Relaxed surfaces of Y3AlN (Pm-3m)

Miller indices refer to the conventional cell with roughly a = 4.8 Å. A slab's termination, or an adsorbate's site, needn't be the most stable one. Unless it was free, the lattice is the bulk crystal's, which may come from another functional.

A (100) slab (2 Al, 2 N and 6 Y atoms), relaxed in RPBE with the first 5 atoms held:
10
Lattice="4.8124 0 0 0 4.8124 0 0 0 22.5186" pbc="T T F"
Y 2.406 0 10.056
Y 0 2.406 10.056
N 2.406 2.406 10.056
Al 0 0 12.462
Y 2.406 2.406 12.462
Y 2.406 2.406 7.68
Al 0 0 7.981
N 2.406 2.406 14.809
Y 2.406 0 14.933
Y 0 2.406 14.933

A (100) slab (2 Al, 2 N and 6 Y atoms), relaxed in RPBE with the first 5 atoms held:
10
Lattice="4.8124 0 0 0 4.8124 0 0 0 22.5186" pbc="T T F"
Y 2.406 2.406 6.43
Al 0 0 6.731
Y 2.406 0 8.806
Y 0 2.406 8.806
N 2.406 2.406 8.806
Y 2.406 2.406 11.248
Al 0 0 11.324
N 2.406 2.406 13.6
Y 2.406 0 13.721
Y 0 2.406 13.721

A (100) slab (2 Al, 2 N and 6 Y atoms), relaxed in RPBE with the first 5 atoms held:
10
Lattice="4.8124 0 0 0 4.8124 0 0 0 22.5186" pbc="T T F"
Y 2.406 0 6.336
Y 0 2.406 6.336
N 2.406 2.406 6.459
Al 0 0 8.806
Y 2.406 2.406 8.806
Y 2.406 0 11.256
Y 0 2.406 11.256
N 2.406 2.406 11.27
Al 0 0 13.329
Y 2.406 2.406 13.633

A (100) slab with N added as an adsorbate (4 Al, 5 N and 12 Y atoms), relaxed in RPBE with the first 10 atoms held:
21
Lattice="4.8124 4.8124 0 -4.8124 4.8124 0 0 0 22.5186" pbc="T T F"
Y -2.406 2.406 6.43
Y 2.406 2.406 6.43
Al 0 0 6.731
Al 0 4.812 6.731
N -2.406 2.406 8.806
Y 0 2.406 8.806
N 2.406 2.406 8.806
Y -2.406 4.812 8.806
Y 2.406 4.812 8.806
Y 0 7.219 8.806
Al 0 4.813 11.143
Al 0 0 11.302
Y -2.406 7.218 11.277
Y 2.406 7.218 11.277
N -2.406 2.406 13.578
N 2.406 2.406 13.578
Y 0 2.511 13.83
Y -2.3 4.812 13.831
Y 2.3 4.812 13.831
Y 0 7.112 13.831
N 0 4.812 14.295

A (100) slab with H added as an adsorbate (4 Al, 1 H, 4 N and 12 Y atoms), relaxed in RPBE with the first 10 atoms held:
21
Lattice="4.8124 4.8124 0 -4.8124 4.8124 0 0 0 22.5186" pbc="T T F"
Y -2.406 2.406 6.43
Y 2.406 2.406 6.43
Al 0 0 6.731
Al 0 4.812 6.731
N -2.406 2.406 8.806
Y 0 2.406 8.806
N 2.406 2.406 8.806
Y -2.406 4.812 8.806
Y 2.406 4.812 8.806
Y 0 7.219 8.806
Y -2.406 2.406 11.242
Y 2.406 2.406 11.242
Al 0 0 11.29
Al 0 4.812 11.341
N -2.406 2.406 13.643
N 2.406 2.406 13.643
Y 0 2.411 13.67
Y -2.401 4.812 13.67
Y 2.401 4.812 13.67
Y 0 7.214 13.67
H 0 0 14.559

A (100) slab with H added as an adsorbate (4 Al, 1 H, 4 N and 12 Y atoms), relaxed in RPBE with the first 10 atoms held:
21
Lattice="4.8124 4.8124 0 -4.8124 4.8124 0 0 0 22.5186" pbc="T T F"
Y -2.406 2.406 6.43
Y 2.406 2.406 6.43
Al 0 0 6.731
Al 0 4.812 6.731
N -2.406 2.406 8.806
Y 0 2.406 8.806
N 2.406 2.406 8.806
Y -2.406 4.812 8.806
Y 2.406 4.812 8.806
Y 0 7.219 8.806
Al 0 0.001 11.199
Al 0 4.8 11.225
Y -2.379 7.213 11.28
Y 2.379 7.213 11.28
N -2.403 2.485 13.612
N 2.403 2.485 13.612
Y 0 1.941 13.683
Y -1.919 4.8 13.795
Y 1.919 4.8 13.795
Y 0 7.677 13.776
H 0 5.664 14.787

A (100) slab with H added as an adsorbate (4 Al, 1 H, 4 N and 12 Y atoms), relaxed in RPBE with the first 10 atoms held:
21
Lattice="4.8124 4.8124 0 -4.8124 4.8124 0 0 0 22.5186" pbc="T T F"
Y 0 2.406 6.336
Y -2.406 4.812 6.336
Y 2.406 4.812 6.336
Y 0 7.219 6.336
N -2.406 2.406 6.459
N 2.406 2.406 6.459
Al 0 0 8.806
Y -2.406 2.406 8.806
Y 2.406 2.406 8.806
Al 0 4.812 8.806
Y 0 2.425 11.237
Y -2.387 4.812 11.237
Y 2.387 4.812 11.237
Y 0 7.2 11.237
N -2.406 2.406 11.269
N 2.406 2.406 11.269
Al 0 4.812 13.322
Al 0 0 13.361
Y -2.406 2.406 13.593
Y 2.406 2.406 13.593
H 0 0 15.036

A (100) slab with OH added as an adsorbate (4 Al, 1 H, 4 N, 1 O and 12 Y atoms), relaxed in RPBE with the first 10 atoms held:
22
Lattice="4.8124 4.8124 0 -4.8124 4.8124 0 0 0 22.5186" pbc="T T F"
Y -2.406 2.406 6.43
Y 2.406 2.406 6.43
Al 0 0 6.731
Al 0 4.812 6.731
N -2.406 2.406 8.806
Y 0 2.406 8.806
N 2.406 2.406 8.806
Y -2.406 4.812 8.806
Y 2.406 4.812 8.806
Y 0 7.219 8.806
Y -2.403 2.407 11.247
Y 2.403 2.405 11.247
Al 0 -0.001 11.279
Al 0 4.812 11.346
N 2.406 2.406 13.636
N 2.405 7.218 13.638
Y 0 2.396 13.697
Y -2.418 4.811 13.697
Y 2.418 4.81 13.695
Y 0 7.229 13.69
O 0 9.619 14.764
H -4.812 4.812 15.742
